Relaxed structures: PdCoO2 on Ge(110)

The contact is strained to fit the semiconductor's face, in one or more orientations, and the learned potential PET-MAD chose the terminations. DFT then relaxed each cell, with the semiconductor's middle held.

A periodic cell with two interfaces (Co48Ge124O98Pd32), relaxed in r2SCAN:
302
Lattice="0 5.6757 0 -20.0665 0 0 -4.5824 -0.7839 40.4631" pbc="T T T"
Ge -18.06 2.838 0
Ge -14.047 2.838 0
Ge -10.033 2.838 0
Ge -6.02 2.838 0
Ge -2.007 2.838 0
Ge -16.053 4.257 0
Ge -12.04 4.257 0
Ge -8.027 4.257 0
Ge -4.013 4.257 0
Ge 0 4.257 0
Ge -20.067 0 2.007
Ge -16.053 0 2.007
Ge -12.04 0 2.007
Ge -8.027 0 2.007
Ge -4.013 0 2.007
Ge -18.06 1.419 2.007
Ge -14.047 1.419 2.007
Ge -10.033 1.419 2.007
Ge -6.02 1.419 2.007
Ge -2.007 1.419 2.007
Ge -18.06 2.838 4.013
Ge -14.047 2.838 4.013
Ge -10.033 2.838 4.013
Ge -6.02 2.838 4.013
Ge -2.007 2.838 4.013
Ge -20.067 4.257 4.013
Ge -16.053 4.257 4.013
Ge -12.04 4.257 4.013
Ge -8.027 4.257 4.013
Ge -4.013 4.257 4.013
Ge -20.067 0 6.02
Ge -16.053 0 6.02
Ge -12.04 0 6.02
Ge -8.027 0 6.02
Ge -4.013 0 6.02
Ge -18.06 1.419 6.02
Ge -14.047 1.419 6.02
Ge -10.033 1.419 6.02
Ge -6.02 1.419 6.02
Ge -2.007 1.419 6.02
Ge -1.886 2.881 7.942
Ge -14.154 2.837 8.02
Ge -10.114 2.78 8.039
Ge -5.999 2.846 8.001
Ge -12.131 4.212 7.951
Ge -8.067 4.188 7.985
Ge -3.938 4.229 7.974
Ge -16.073 4.366 8.121
Ge -18.002 2.76 8.178
Ge -19.95 4.27 8.185
Ge -12.279 -0.043 9.931
Ge -8.046 0.007 9.908
Ge -3.881 0.124 9.852
Ge -5.989 1.266 9.882
O -19.917 4.857 9.919
Ge -10.149 1.165 9.952
Ge -2.031 1.681 10.042
Ge -13.997 1.657 10.197
Ge -16.063 -0.008 10.351
Ge -17.921 1.647 10.517
O -2.38 3.151 10.944
Ge -20.152 0.566 11.085
Ge -12.699 3.697 11.392
Ge -10.338 2.924 11.542
Ge -3.757 4.096 11.49
Ge -5.889 2.919 11.577
Ge -8.092 3.998 11.587
Ge -16.804 3.577 11.734
O -20.477 0.004 12.88
O -20.55 2.753 13.121
O -15.665 2.856 13.082
O -17.965 4.159 13.076
O -15.556 -0.038 13.226
O -18.025 1.369 13.171
O -13.027 1.354 13.249
O -3.08 1.356 13.234
O -13.007 4.144 13.168
O -3.138 4.215 13.197
O -10.527 -0.086 13.349
O -5.574 -0.086 13.362
O -8.049 1.346 13.405
O -10.49 2.721 13.362
O -5.601 2.705 13.38
O -8.051 4.214 13.405
Co -21.382 4.168 14.037
Co -18.873 -0.03 14.059
Co -21.42 1.377 14.064
Co -16.421 1.372 14.147
Co -18.916 2.757 14.09
Co -13.915 -0.035 14.164
Co -3.88 -0.039 14.236
Co -3.854 2.738 14.244
Co -13.876 2.753 14.176
Co -16.379 4.247 14.219
Co -8.917 -0.048 14.339
Co -11.417 1.303 14.263
Co -6.408 1.303 14.344
Co -11.373 4.194 14.277
Co -8.867 2.731 14.372
Co -6.364 4.202 14.356
O -2.137 -0.076 15.035
O -19.738 1.34 15.01
O -19.759 4.214 14.982
O -17.261 -0.029 15.098
O -14.741 1.371 15.102
O -17.255 2.798 15.093
O -2.14 2.787 15.057
O -14.733 4.2 15.116
O -12.264 -0.092 15.165
O -4.666 1.347 15.215
O -12.281 2.754 15.166
O -4.689 4.181 15.21
O -7.218 -0.088 15.282
O -9.748 1.339 15.263
O -7.222 2.756 15.285
O -9.763 4.182 15.258
Pd -19.735 1.349 17.039
Pd -19.762 4.2 17.024
Pd -2.163 -0.067 17.06
Pd -17.252 -0.046 17.096
Pd -14.733 1.357 17.117
Pd -17.249 2.783 17.087
Pd -2.166 2.781 17.079
Pd -14.741 4.198 17.122
Pd -12.238 -0.08 17.169
Pd -9.723 1.341 17.239
Pd -4.674 1.349 17.195
Pd -12.269 2.759 17.167
Pd -9.751 4.183 17.235
Pd -4.706 4.185 17.191
Pd -7.203 -0.081 17.255
Pd -7.224 2.758 17.255
O -19.746 4.195 19.044
O -17.234 -0.062 19.093
O -2.199 -0.064 19.08
O -19.745 1.358 19.051
O -14.735 1.352 19.123
O -17.235 2.776 19.09
O -2.2 2.773 19.086
O -14.734 4.191 19.127
O -12.225 -0.073 19.166
O -7.208 -0.075 19.238
O -9.712 1.343 19.221
O -4.709 1.349 19.184
O -12.227 2.765 19.165
O -7.21 2.763 19.238
O -9.714 4.181 19.22
O -4.713 4.187 19.183
Co -20.588 -0.062 20.004
Co -18.086 1.357 20.024
Co -20.586 2.776 20.005
Co -18.088 4.194 20.02
Co -15.585 -0.065 20.062
Co -10.57 -0.076 20.138
Co -5.534 -0.071 20.143
Co -13.082 1.347 20.094
Co -3.023 1.353 20.063
Co -15.585 2.771 20.061
Co -10.571 2.763 20.136
Co -5.535 2.768 20.142
Co -13.081 4.185 20.096
Co -3.024 4.192 20.06
Co -8.052 1.344 20.168
Co -8.052 4.182 20.167
O -18.933 -0.061 20.957
O -13.934 -0.071 21.031
O -3.843 -0.066 21.036
O -21.412 1.358 20.963
O -16.436 1.355 21
O -18.932 2.778 20.955
O -13.934 2.766 21.028
O -3.843 2.772 21.033
O -21.414 4.195 20.959
O -16.438 4.192 20.997
O -8.908 -0.077 21.095
O -11.43 1.343 21.055
O -6.372 1.347 21.095
O -8.908 2.761 21.091
O -11.429 4.18 21.059
O -6.372 4.184 21.098
Pd -13.937 -0.079 23.037
Pd -3.878 -0.059 23.039
Pd -18.93 -0.037 22.965
Pd -11.431 1.318 23.044
Pd -21.417 1.371 22.97
Pd -16.422 1.358 23.015
Pd -18.913 2.796 22.962
Pd -13.926 2.76 23.034
Pd -3.867 2.778 23.035
Pd -21.441 4.218 22.961
Pd -16.423 4.202 23.002
Pd -8.898 -0.101 23.083
Pd -6.376 1.335 23.086
Pd -8.884 2.741 23.078
Pd -11.407 4.167 23.053
Pd -6.375 4.18 23.098
O -21.452 4.24 24.948
O -13.926 -0.09 25.04
O -3.898 -0.05 25.041
O -18.911 -0.009 24.962
O -11.414 1.295 25.023
O -21.435 1.387 24.961
O -16.41 1.368 25.022
O -18.91 2.81 24.953
O -13.93 2.755 25.033
O -3.902 2.782 25.033
O -16.41 4.208 25.012
O -11.399 4.151 25.038
O -8.876 -0.131 25.072
O -6.382 1.325 25.087
O -8.879 2.725 25.058
O -6.381 4.17 25.098
Co -22.247 -0.055 25.939
Co -19.789 1.374 25.884
Co -12.274 2.699 25.932
Co -22.295 2.837 25.885
Co -17.287 2.813 25.922
Co -19.745 4.269 25.879
Co -17.238 -0.066 25.959
Co -12.226 -0.085 25.992
Co -7.197 -0.075 26.046
Co -14.75 1.311 25.988
Co -9.717 1.267 25.975
Co -4.73 1.334 26.003
Co -7.249 2.723 26.003
Co -14.777 4.201 25.98
Co -9.76 4.161 25.977
Co -4.701 4.226 26.012
O -20.593 -0.024 26.841
O -20.621 2.876 26.834
O -15.607 -0.08 26.926
O -10.582 -0.116 26.924
O -13.087 1.328 26.914
O -23.082 1.4 26.938
O -18.147 1.396 26.917
O -10.609 2.664 26.909
O -23.078 4.209 26.888
O -18.125 4.21 26.858
O -5.536 -0.058 26.974
O -8.085 1.329 26.951
O -15.63 2.772 26.999
O -5.566 2.765 27.04
O -13.086 4.133 26.965
O -8.108 4.133 27.003
Ge -23.017 1.993 28.702
Ge -18.248 1.974 28.686
Ge -20.627 2.866 28.694
Ge -13.035 3.512 28.723
Ge -10.617 2.69 28.766
Ge -8.198 3.51 28.757
Ge -15.707 2.763 28.894
Ge -5.565 2.753 28.928
Ge -10.609 0.811 30.329
Ge -20.629 4.705 30.317
Ge -12.706 -0.438 30.397
Ge -8.509 -0.432 30.413
Ge -22.722 0.284 30.391
Ge -18.541 0.287 30.395
Ge -6.396 0.836 30.427
Ge -14.805 0.86 30.403
Ge -16.433 4.696 30.421
Ge -4.76 4.683 30.423
Ge -22.663 1.911 32.36
Ge -18.601 1.916 32.359
Ge -10.605 2.16 32.403
Ge -20.633 3.364 32.394
Ge -12.637 3.612 32.365
Ge -8.57 3.609 32.369
Ge -14.604 2.112 32.499
Ge -6.598 2.113 32.505
Ge -16.633 3.419 32.499
Ge -4.565 3.413 32.504
Ge -22.642 0.635 34.443
Ge -18.629 0.635 34.443
Ge -14.616 0.635 34.443
Ge -10.602 0.635 34.443
Ge -6.589 0.635 34.443
Ge -20.636 4.892 34.443
Ge -16.622 4.892 34.443
Ge -12.609 4.892 34.443
Ge -8.596 4.892 34.443
Ge -4.582 4.892 34.443
Ge -22.642 2.054 36.45
Ge -18.629 2.054 36.45
Ge -14.616 2.054 36.45
Ge -10.602 2.054 36.45
Ge -6.589 2.054 36.45
Ge -20.636 3.473 36.45
Ge -16.622 3.473 36.45
Ge -12.609 3.473 36.45
Ge -8.596 3.473 36.45
Ge -4.582 3.473 36.45
Ge -22.642 0.635 38.456
Ge -18.629 0.635 38.456
Ge -14.616 0.635 38.456
Ge -10.602 0.635 38.456
Ge -6.589 0.635 38.456
Ge -20.636 4.892 38.456
Ge -16.622 4.892 38.456
Ge -12.609 4.892 38.456
Ge -8.596 4.892 38.456
Ge -4.582 4.892 38.456

A periodic cell with two interfaces (Co30Ge77O64Pd20), relaxed in r2SCAN:
191
Lattice="0 5.6757 0 -12.0399 0 0 0.8771 0.181 41.6517" pbc="T T T"
Ge -10.033 2.838 0
Ge -6.02 2.838 0
Ge -2.007 2.838 0
Ge -8.027 4.257 0
Ge -4.013 4.257 0
Ge 0 4.257 0
Ge -10.033 1.419 2.007
Ge -6.02 1.419 2.007
Ge -2.007 1.419 2.007
Ge -8.027 5.676 2.007
Ge -4.013 5.676 2.007
Ge 0 5.676 2.007
Ge -10.033 2.838 4.013
Ge -6.02 2.838 4.013
Ge -2.007 2.838 4.013
Ge -8.027 4.257 4.013
Ge -4.013 4.257 4.013
Ge 0 4.257 4.013
Ge -10.033 1.419 6.02
Ge -6.02 1.419 6.02
Ge -2.007 1.419 6.02
Ge -8.027 5.676 6.02
Ge -4.013 5.676 6.02
Ge 0 5.676 6.02
Ge -5.952 2.906 7.92
Ge -8 4.169 7.91
Ge -10.045 2.853 8.001
Ge -0.029 4.223 8.047
Ge -2.032 2.782 8.134
Ge -3.975 4.341 8.127
Ge -9.933 1.233 9.83
Ge -7.902 5.587 9.838
Ge -6.096 1.565 9.905
Ge 0.05 5.639 10.057
Ge -4.163 0.14 10.174
Ge -1.966 1.282 10.177
O -9.669 1.843 11.532
O -3.164 3.497 11.532
Ge -6.725 2.758 12.041
Ge -1.638 2.796 12.124
Ge -9.162 3.544 12.082
Ge -11.614 4.244 12.077
Ge -4.666 4.264 12.108
Ge -7.973 0.517 12.462
O -1.944 2.96 13.934
O -4.365 4.227 13.934
O -11.586 4.717 13.894
O -6.797 5.357 13.938
O -1.936 0.184 13.979
O -9.101 0.733 13.968
O -4.361 1.335 13.993
O -11.593 1.855 13.99
O -6.711 2.521 14.018
O -9.173 3.544 13.974
Co -10.779 0.498 14.937
Co -1.151 4.492 14.947
Co -5.922 1.115 14.988
Co -1.135 1.609 14.973
Co -8.349 2.203 15.015
Co -3.569 2.763 14.95
Co -10.807 3.29 14.969
Co -5.96 3.96 15.001
Co -8.358 5.042 15.035
Co -3.526 5.667 14.951
O -0.329 0.244 15.916
O -2.76 1.419 15.93
O -9.981 1.943 15.927
O -5.137 2.591 15.944
O -0.348 3.102 15.927
O -2.735 4.252 15.909
O -9.982 4.787 15.929
O -5.146 5.409 15.944
O -7.558 0.834 15.97
O -7.556 3.676 15.97
Pd -0.335 0.277 17.932
Pd -2.75 1.429 17.939
Pd -9.975 1.976 17.942
Pd -0.33 3.122 17.934
Pd -2.731 4.269 17.925
Pd -9.97 4.817 17.939
Pd -5.146 5.416 17.949
Pd -7.565 0.853 17.965
Pd -5.137 2.584 17.952
Pd -7.554 3.693 17.967
O -0.332 0.307 19.936
O -2.737 1.443 19.941
O -9.963 2.007 19.942
O -5.143 2.579 19.949
O -0.331 3.143 19.938
O -2.737 4.281 19.936
O -9.963 4.845 19.942
O -5.143 5.417 19.949
O -7.553 0.874 19.956
O -7.553 3.712 19.956
Co -9.163 0.633 20.915
Co -4.341 1.203 20.918
Co -11.571 1.769 20.911
Co -6.75 2.337 20.921
Co -1.938 2.905 20.911
Co -9.162 3.472 20.914
Co -4.341 4.04 20.917
Co -11.57 4.607 20.91
Co -6.75 5.174 20.921
Co -1.937 5.743 20.91
O -10.771 0.393 21.886
O -5.948 0.961 21.888
O -1.136 1.53 21.884
O -8.361 2.095 21.884
O -3.54 2.665 21.892
O -10.77 3.232 21.883
O -5.948 3.798 21.889
O -1.136 4.368 21.881
O -8.361 4.933 21.884
O -3.54 5.503 21.886
Pd -10.759 0.426 23.889
Pd -5.942 0.976 23.882
Pd -1.121 1.566 23.886
Pd -8.371 2.107 23.876
Pd -3.534 2.688 23.901
Pd -10.772 3.258 23.881
Pd -5.958 3.809 23.888
Pd -1.131 4.401 23.878
Pd -8.365 4.953 23.878
Pd -3.535 5.517 23.884
O -10.765 0.472 25.914
O -5.944 0.987 25.886
O -1.125 1.601 25.899
O -8.379 2.117 25.881
O -3.526 2.714 25.914
O -10.765 3.285 25.894
O -5.955 3.825 25.89
O -1.114 4.43 25.893
O -8.354 4.975 25.88
O -3.526 5.523 25.899
Co -0.321 3.058 26.816
Co -7.549 3.568 26.819
Co -9.929 4.794 26.841
Co -5.124 5.321 26.84
Co -0.362 0.228 26.878
Co -7.569 0.779 26.859
Co -2.766 1.299 26.88
Co -9.966 1.896 26.863
Co -5.164 2.415 26.856
Co -2.692 4.205 26.883
O -9.162 0.539 27.839
O -4.357 1.056 27.798
O -6.771 2.226 27.822
O -9.143 3.311 27.843
O -1.917 5.656 27.842
O -4.337 3.889 27.89
O 0.519 4.567 27.879
O -6.787 5.064 27.881
O 0.346 1.656 28.015
O -1.912 2.775 27.965
Ge -0.791 2.397 29.351
Ge -9.032 3.364 29.681
Ge -4.663 3.857 29.653
Ge -11.302 4.294 29.704
Ge -6.949 4.678 29.675
O -4.499 2.221 30.248
O -3.258 4.668 30.358
Ge -9.208 1.663 31.493
Ge -11.212 0.207 31.574
Ge -7.164 0.393 31.631
Ge -1.247 1.454 31.586
Ge -5.049 1.561 31.81
Ge -3.19 5.703 31.807
Ge -9.168 3.016 33.572
Ge -1.097 2.966 33.569
Ge -11.157 4.449 33.591
Ge -7.18 4.493 33.569
Ge -5.159 3.08 33.692
Ge -3.092 4.336 33.758
Ge -11.163 0.181 35.632
Ge -7.15 0.181 35.632
Ge -3.136 0.181 35.632
Ge -9.156 1.6 35.632
Ge -5.143 1.6 35.632
Ge -1.13 1.6 35.632
Ge -9.156 3.019 37.638
Ge -5.143 3.019 37.638
Ge -1.13 3.019 37.638
Ge -11.163 4.438 37.638
Ge -7.15 4.438 37.638
Ge -3.136 4.438 37.638
Ge -11.163 0.181 39.645
Ge -7.15 0.181 39.645
Ge -3.136 0.181 39.645
Ge -9.156 1.6 39.645
Ge -5.143 1.6 39.645
Ge -1.13 1.6 39.645

A periodic cell with two interfaces (Co51Ge139O105Pd34), relaxed in r2SCAN:
329
Lattice="-8.0266 5.6757 0 -4.0133 -11.3513 0 -2.007 -2.9881 43.6094" pbc="T T T"
Ge -6.02 -8.514 0
Ge -8.027 -7.095 0
Ge -4.013 -7.095 0
Ge -10.033 -2.838 0
Ge -6.02 -2.838 0
Ge -2.007 -2.838 0
Ge -8.027 -1.419 0
Ge -4.013 -1.419 0
Ge -6.02 2.838 0
Ge -8.027 4.257 0
Ge -6.02 -9.932 2.007
Ge -12.04 -5.676 2.007
Ge -8.027 -5.676 2.007
Ge -4.013 -5.676 2.007
Ge -10.033 -4.257 2.007
Ge -6.02 -4.257 2.007
Ge -2.007 -4.257 2.007
Ge -8.027 0 2.007
Ge -4.013 0 2.007
Ge -6.02 1.419 2.007
Ge -6.02 -8.514 4.013
Ge -8.027 -7.095 4.013
Ge -4.013 -7.095 4.013
Ge -10.033 -2.838 4.013
Ge -6.02 -2.838 4.013
Ge -2.007 -2.838 4.013
Ge -8.027 -1.419 4.013
Ge -4.013 -1.419 4.013
Ge -6.02 2.838 4.013
Ge -8.027 4.257 4.013
Ge -6.02 -9.932 6.02
Ge -12.04 -5.676 6.02
Ge -8.027 -5.676 6.02
Ge -4.013 -5.676 6.02
Ge -10.033 -4.257 6.02
Ge -6.02 -4.257 6.02
Ge -2.007 -4.257 6.02
Ge -8.027 0 6.02
Ge -4.013 0 6.02
Ge -6.02 1.419 6.02
Ge -6.028 -8.511 8.017
Ge -8.047 -7.098 8.027
Ge -4.029 -7.097 8.029
Ge -6.015 -2.828 8.012
Ge -3.99 -1.456 7.998
Ge -6.028 2.837 8.028
Ge -1.986 -2.862 8.055
Ge -10.047 -2.823 8.052
Ge -8.025 -1.405 8.06
Ge -8.023 4.28 8.066
Ge -6.03 -9.953 10
Ge -8.077 -5.594 9.977
Ge -6.038 -4.301 9.974
Ge -3.984 -0.021 9.971
Ge -5.955 1.385 10.015
Ge -12.031 -5.659 10.113
Ge -4.035 -5.726 10.072
Ge -2.036 -4.313 10.067
Ge -10.044 -4.173 10.12
Ge -8.004 0.01 10.103
Ge -6.168 -8.396 11.875
Ge -6.047 -2.812 11.897
Ge -4.058 -1.529 11.889
Ge -5.818 2.907 11.93
Ge -8.008 3.948 11.895
Ge -4.054 -7.23 12.053
Ge -7.989 -6.829 12.055
Ge -2.1 -2.953 12.111
Ge -9.965 -2.734 12.179
Ge -7.959 -1.328 12.185
O -6.701 -9.058 13.444
O -11.745 -6.982 13.606
Ge -4.16 -5.84 14.037
Ge -5.668 -3.995 13.997
Ge -4.489 -0.373 13.995
Ge -5.825 1.632 14.025
Ge -7.743 -5.277 14.1
Ge -2.126 -4.541 14.064
Ge -7.889 0.357 14.062
Ge -6.399 -10.619 14.198
Ge -9.925 -4.217 14.156
Ge -12.051 -5.397 14.278
O -5.048 -3.462 15.743
O -4.611 -6.132 15.836
O -5.047 -0.765 15.768
O -5.437 1.935 15.839
O -7.399 -5.203 15.948
O -2.291 -4.348 15.909
O -7.543 -2.457 15.93
O -7.785 0.19 15.908
O -6.723 -10.385 15.989
O -4.41 -8.784 16.014
O -7.032 -7.767 15.992
O -9.632 -6.746 16.008
O -9.898 -4.047 16.003
O -2.507 -1.724 15.965
O -10.101 -1.418 15.964
O -7.967 2.913 16.013
O -12.196 -5.747 16.057
Co -8.637 -7.997 16.936
Co -6.322 -6.376 16.947
Co -3.949 -4.65 16.901
Co -6.572 -3.681 16.916
Co -4.13 -1.995 16.876
Co -6.772 -1.05 16.884
Co -4.391 0.673 16.919
Co -5.815 -11.686 17.021
Co -6.025 -8.967 16.992
Co -3.666 -7.335 16.951
Co -11.221 -7.034 17.004
Co -8.928 -5.365 17.028
Co -1.541 -2.963 16.963
Co -9.113 -2.633 16.966
Co -9.377 0 16.95
Co -7.015 1.668 16.952
Co -11.495 -4.3 17.062
O -5.785 -2.268 17.843
O -7.692 -9.271 17.926
O -10.267 -8.294 17.936
O -5.302 -7.543 17.943
O -2.96 -5.854 17.904
O -5.539 -4.911 17.874
O -8.135 -3.903 17.947
O -3.232 -3.236 17.89
O -8.359 -1.218 17.908
O -3.449 -0.578 17.902
O -5.991 0.387 17.86
O -8.605 1.428 17.928
O -5.07 -10.234 17.999
O -7.912 -6.602 17.953
O -10.507 -5.578 18.004
O -10.739 -2.863 17.978
O -8.857 4.101 17.975
Pd -7.694 -9.259 19.94
Pd -10.291 -8.261 19.944
Pd -2.966 -5.884 19.924
Pd -5.554 -4.906 19.908
Pd -8.152 -3.906 19.944
Pd -3.222 -3.231 19.915
Pd -5.807 -2.249 19.884
Pd -8.384 -1.226 19.919
Pd -3.441 -0.57 19.927
Pd -6.014 0.421 19.894
Pd -8.623 1.442 19.93
Pd -5.081 -10.238 19.985
Pd -5.328 -7.567 19.952
Pd -7.921 -6.589 19.958
Pd -10.514 -5.577 19.987
Pd -10.758 -2.887 19.968
Pd -8.873 4.111 19.969
O -7.692 -9.243 21.945
O -10.296 -8.238 21.946
O -2.983 -5.901 21.927
O -5.577 -4.908 21.922
O -8.177 -3.913 21.937
O -3.212 -3.226 21.921
O -5.808 -2.235 21.897
O -8.412 -1.231 21.912
O -3.438 -0.557 21.931
O -6.042 0.443 21.904
O -8.647 1.452 21.927
O -5.099 -10.243 21.977
O -5.339 -7.577 21.954
O -12.891 -7.231 21.962
O -7.936 -6.58 21.953
O -10.536 -5.575 21.976
O -10.774 -2.904 21.958
Co -6.717 -10.486 22.935
Co -9.313 -9.488 22.912
Co -4.358 -8.813 22.944
Co -6.953 -7.818 22.935
Co -9.551 -6.819 22.938
Co -4.594 -6.142 22.92
Co -7.189 -5.147 22.918
Co -2.235 -4.47 22.906
Co -9.787 -4.143 22.931
Co -4.83 -3.473 22.898
Co -7.425 -2.474 22.888
Co -2.469 -1.802 22.921
Co -10.024 -1.466 22.907
Co -5.064 -0.804 22.888
Co -7.662 0.2 22.886
Co -7.899 2.87 22.924
Co -12.149 -5.811 22.952
O -6.68 -1.045 23.849
O -5.745 -11.731 23.923
O -5.976 -9.057 23.928
O -8.57 -8.066 23.911
O -3.607 -7.376 23.906
O -11.167 -7.061 23.922
O -6.207 -6.384 23.91
O -8.801 -5.386 23.905
O -3.851 -4.708 23.896
O -11.401 -4.377 23.923
O -6.444 -3.708 23.88
O -9.034 -2.704 23.876
O -4.093 -2.045 23.882
O -9.274 -0.037 23.869
O -4.329 0.616 23.892
O -6.918 1.616 23.88
O -9.519 2.627 23.897
Pd -6.682 -1.039 25.838
Pd -5.752 -11.717 25.934
Pd -8.343 -10.72 25.899
Pd -5.988 -9.044 25.937
Pd -8.578 -8.063 25.916
Pd -3.628 -7.368 25.91
Pd -11.171 -7.05 25.927
Pd -6.216 -6.378 25.916
Pd -8.834 -5.387 25.899
Pd -3.886 -4.702 25.912
Pd -11.428 -4.384 25.919
Pd -6.466 -3.73 25.884
Pd -9.051 -2.713 25.864
Pd -4.089 -2.036 25.888
Pd -9.308 -0.033 25.862
Pd -6.929 1.648 25.877
Pd -9.536 2.642 25.899
O -9.08 -2.729 27.846
O -6.693 -1.034 27.812
O -9.34 -0.01 27.848
O -5.764 -11.701 27.944
O -8.34 -10.699 27.904
O -8.596 -8.07 27.926
O -3.667 -7.34 27.917
O -11.178 -7.046 27.943
O -6.219 -6.372 27.933
O -8.862 -5.399 27.898
O -3.915 -4.684 27.939
O -11.45 -4.397 27.921
O -6.481 -3.765 27.893
O -4.083 -2.03 27.896
O -6.937 1.678 27.875
O -9.555 2.663 27.907
O -6 -9.032 27.96
Co -7.839 -6.648 28.846
Co -8.118 -3.967 28.835
Co -5.726 -2.261 28.811
Co -8.363 -1.284 28.765
Co -5.949 0.384 28.798
Co -8.542 1.431 28.829
Co -5.008 -10.27 28.92
Co -7.611 -9.275 28.931
Co -10.25 -8.299 28.923
Co -12.832 -7.298 28.921
Co -2.882 -5.934 28.872
Co -10.45 -5.619 28.897
Co -5.502 -4.951 28.918
Co -3.115 -3.237 28.909
Co -10.722 -2.916 28.859
Co -3.375 -0.615 28.905
Co -5.268 -7.625 28.954
O -7.363 -2.513 29.741
O -9.925 -1.499 29.802
O -5.031 -0.844 29.799
O -7.577 0.125 29.756
O -9.275 -9.569 29.934
O -4.264 -8.849 29.89
O -11.848 -8.553 29.869
O -6.899 -7.841 29.908
O -12.048 -5.872 29.93
O -9.749 -4.134 29.852
O -4.784 -3.469 29.921
O -2.398 -1.839 29.886
O -10.098 1.187 29.902
O -6.635 -10.526 29.978
O -9.369 -6.811 30.008
O -4.45 -6.155 30.008
O -7.225 -5.252 29.997
Ge -8.326 -6.047 31.413
Ge -7.495 -0.125 31.606
Ge -9.283 -10.235 31.712
Ge -12.082 -5.381 31.741
Ge -5.316 -3.535 31.739
Ge -7.633 -2.626 31.674
Ge -9.812 0.876 31.746
Ge -4.063 -5.745 31.814
Ge -9.775 -4.137 31.81
Ge -6.599 -10.669 31.911
O -4.75 -2.066 32.57
Ge -3.346 -1.305 33.348
Ge -11.84 -7.235 33.432
Ge -6.111 -8.81 33.543
Ge -9.882 -8.627 33.512
Ge -9.731 2.616 33.495
Ge -4.132 -7.366 33.649
Ge -7.915 -7.224 33.634
Ge -9.988 -2.831 33.918
Ge -7.546 -2.173 34.147
Ge -8.02 -11.559 35.524
Ge -9.989 -10.066 35.542
Ge -12.08 -5.918 35.539
Ge -4.154 -5.73 35.538
Ge -6.178 -4.148 35.469
Ge -10.029 1.234 35.528
Ge -6.039 -10.126 35.619
Ge -8.019 -5.742 35.616
Ge -7.972 -0.184 35.573
Ge -10.13 -4.496 35.666
Ge -10.034 -8.664 37.589
Ge -6.02 -8.664 37.589
Ge -12.04 -7.245 37.589
Ge -8.027 -7.245 37.589
Ge -4.014 -7.245 37.589
Ge -10.034 -2.988 37.589
Ge -6.02 -2.988 37.589
Ge -2.007 -2.988 37.589
Ge -8.027 -1.569 37.589
Ge -4.014 -1.569 37.589
Ge -8.027 -11.502 39.596
Ge -10.034 -10.083 39.596
Ge -6.02 -10.083 39.596
Ge -12.04 -5.826 39.596
Ge -8.027 -5.826 39.596
Ge -4.014 -5.826 39.596
Ge -10.034 -4.407 39.596
Ge -6.02 -4.407 39.596
Ge -8.027 -0.15 39.596
Ge -10.034 1.269 39.596
Ge -10.034 -8.664 41.603
Ge -6.02 -8.664 41.603
Ge -12.04 -7.245 41.603
Ge -8.027 -7.245 41.603
Ge -4.014 -7.245 41.603
Ge -10.034 -2.988 41.603
Ge -6.02 -2.988 41.603
Ge -2.007 -2.988 41.603
Ge -8.027 -1.569 41.603
Ge -4.014 -1.569 41.603
